Relaxed structures from a DFT study of the ligand transfer F* + Zn(CH3)2 → CH3* + ZnF(CH3), which hands CH3 to a top Si atom (originally bonded to 3 O and 1 F) on α-cristobalite SiO2(101) with 4.9 F per nm²

They can include metastable forms and reference structures, such as a clean host or a free molecule. Learned potentials proposed many of the starting structures, and made any amorphous part.

A slab (C2F8H14O56Si32Zn), relaxed in r2SCAN+rVV10 with the first 40 atoms held:
113
Lattice="12.8567 0 0 -2.0524 12.6918 0 0 0 25" pbc="T T F"
H 7.08 2.814 6
H 3.353 5.987 6
H -0.375 9.16 6
H 8.755 12.333 6
H 1.73 0.184 6.474
H 10.859 3.357 6.474
H 7.132 6.53 6.474
H 3.405 9.703 6.474
O 5.86 1.102 7.332
O 2.133 4.275 7.332
O 11.262 7.448 7.332
O 7.535 10.621 7.332
Si 6.589 2.542 7.355
Si 2.862 5.715 7.355
Si -0.866 8.888 7.355
Si 8.264 12.061 7.355
Si 2.254 0.295 7.843
O 9.267 0.518 7.774
Si 11.383 3.467 7.843
O 5.539 3.691 7.774
Si 7.656 6.64 7.843
O 1.812 6.864 7.774
Si 3.929 9.813 7.843
O 10.941 10.037 7.774
O 0 2.816 7.898
O 9.129 5.989 7.898
O 5.402 9.162 7.898
O 1.675 12.335 7.898
Si 5.232 0.017 8.345
O 2.383 1.84 8.29
Si 1.505 3.19 8.345
O 11.512 5.013 8.29
Si 10.634 6.363 8.345
O 7.785 8.186 8.29
Si 6.907 9.536 8.345
O 4.058 11.358 8.29
O 7.806 2.577 8.414
O 4.078 5.75 8.414
O 0.351 8.923 8.414
O 9.481 12.096 8.414
Si 9.104 1.719 8.847
Si 5.377 4.894 8.841
Si 1.649 8.064 8.846
Si 10.779 11.237 8.845
O 10.408 2.674 8.866
O 6.682 5.846 8.866
O 2.953 9.02 8.865
O -0.774 12.192 8.865
O 5.261 0.644 9.835
O 1.538 3.816 9.835
O 10.663 6.983 9.838
O 6.937 10.167 9.833
O 8.901 1.13 10.333
O 5.169 4.305 10.327
O 1.45 7.469 10.331
O 10.576 10.639 10.328
Si 4.709 0.342 11.32
O 0.241 2.082 11.291
Si 0.977 3.52 11.319
O 9.39 5.244 11.316
Si 10.115 6.689 11.327
O 5.656 8.416 11.279
Si 6.38 9.862 11.316
O 1.916 11.597 11.294
O 3.656 1.488 11.746
O -0.069 4.67 11.742
O 9.06 7.834 11.747
O 5.319 10.997 11.747
Si 9.505 1.255 11.829
Si 5.784 4.445 11.813
Si 2.058 7.609 11.824
Si -1.675 10.78 11.821
O 10.982 0.608 11.887
O 7.253 3.786 11.873
O 3.531 6.954 11.891
O -0.204 10.121 11.889
O -1.532 12.331 12.246
Si 12.492 0.98 12.299
O 9.634 2.802 12.278
Si 8.758 4.148 12.316
O 5.922 5.988 12.268
Si 5.04 7.332 12.301
O 2.195 9.16 12.253
Si 1.306 10.497 12.302
O 5.921 0.372 12.382
O 2.185 3.544 12.39
O 11.33 6.733 12.388
O 7.591 9.894 12.38
O 8.535 0.444 12.82
Si 3.497 2.706 12.79
O 4.796 3.654 12.809
Si -0.224 5.882 12.8
O 1.079 6.822 12.828
Si 8.898 9.051 12.797
O 10.198 9.997 12.824
Si 5.17 12.211 12.804
F 5.091 7.951 13.745
F 12.542 1.568 13.756
F 8.778 4.747 13.77
F 1.345 11.09 13.757
F 3.326 2.144 14.245
H 6.901 2.271 14.242
F -0.424 5.3 14.24
F 8.694 8.477 14.24
F 4.96 11.629 14.242
H 3.385 5.176 15.146
C 6.784 2.454 15.315
Zn 5.499 3.855 15.59
H 7.768 2.702 15.721
H 4.677 6.245 15.699
H 6.456 1.517 15.774
C 4.222 5.263 15.845
H 3.804 5.242 16.855

A slab (C2F8H14O56Si32Zn), relaxed in r2SCAN+rVV10 with the first 40 atoms held:
113
Lattice="12.8567 0 0 -2.0524 12.6918 0 0 0 25" pbc="T T F"
H 7.08 2.814 6
H 3.353 5.987 6
H -0.375 9.16 6
H 8.755 12.333 6
H 1.73 0.184 6.474
H 10.859 3.357 6.474
H 7.132 6.53 6.474
H 3.405 9.703 6.474
O 5.86 1.102 7.332
O 2.133 4.275 7.332
O 11.262 7.448 7.332
O 7.535 10.621 7.332
Si 6.589 2.542 7.355
Si 2.862 5.715 7.355
Si -0.866 8.888 7.355
Si 8.264 12.061 7.355
Si 2.254 0.295 7.843
O 9.267 0.518 7.774
Si 11.383 3.467 7.843
O 5.539 3.691 7.774
Si 7.656 6.64 7.843
O 1.812 6.864 7.774
Si 3.929 9.813 7.843
O 10.941 10.037 7.774
O 0 2.816 7.898
O 9.129 5.989 7.898
O 5.402 9.162 7.898
O 1.675 12.335 7.898
Si 5.232 0.017 8.345
O 2.383 1.84 8.29
Si 1.505 3.19 8.345
O 11.512 5.013 8.29
Si 10.634 6.363 8.345
O 7.785 8.186 8.29
Si 6.907 9.536 8.345
O 4.058 11.358 8.29
O 7.806 2.577 8.414
O 4.078 5.75 8.414
O 0.351 8.923 8.414
O 9.481 12.096 8.414
Si 9.104 1.719 8.847
Si 5.377 4.894 8.84
Si 1.649 8.064 8.847
Si 10.779 11.237 8.845
O 10.408 2.674 8.865
O 6.681 5.847 8.866
O 2.953 9.02 8.865
O -0.774 12.192 8.865
O 5.262 0.645 9.834
O 1.535 3.817 9.835
O 10.666 6.99 9.834
O 6.931 10.16 9.836
O 8.903 1.129 10.334
O 5.173 4.301 10.324
O 1.452 7.47 10.333
O 10.576 10.641 10.33
Si 4.707 0.346 11.319
O 0.234 2.092 11.301
Si 0.975 3.528 11.32
O 9.383 5.262 11.308
Si 10.115 6.703 11.323
O 5.652 8.429 11.318
Si 6.382 9.873 11.327
O 1.925 11.597 11.296
O 3.642 1.485 11.735
O -0.068 4.682 11.74
O 9.064 7.853 11.739
O 5.331 11.021 11.748
Si 9.507 1.269 11.828
Si 5.789 4.439 11.81
Si 2.058 7.611 11.826
Si -1.671 10.787 11.821
O 10.979 0.61 11.894
O 7.261 3.786 11.873
O 3.531 6.955 11.894
O -0.199 10.129 11.886
O -1.529 12.34 12.242
Si 12.488 0.984 12.304
O 9.65 2.819 12.259
Si 8.765 4.16 12.309
O 5.92 5.982 12.265
Si 5.038 7.327 12.32
O 2.197 9.162 12.254
Si 1.31 10.5 12.303
O 5.917 0.389 12.384
O 2.187 3.552 12.385
O 11.328 6.742 12.385
O 7.6 9.913 12.383
O 8.525 0.482 12.829
Si 3.493 2.703 12.782
O 4.804 3.634 12.798
Si -0.227 5.89 12.801
O 1.077 6.829 12.831
Si 8.904 9.064 12.797
O 10.205 10.007 12.829
Si 5.169 12.235 12.805
F 12.538 1.567 13.764
F 8.792 4.756 13.762
F 5.083 7.913 13.777
F 1.347 11.093 13.759
F 3.32 2.138 14.236
F -0.437 5.306 14.238
F 8.698 8.481 14.236
F 4.96 11.653 14.243
H 6.934 2.448 14.451
H 3.491 5.503 14.607
C 6.728 2.723 15.49
Zn 5.288 3.993 15.564
C 3.825 5.239 15.616
H 7.653 3.111 15.921
H 6.468 1.804 16.023
H 2.966 4.804 16.133
H 4.085 6.169 16.126
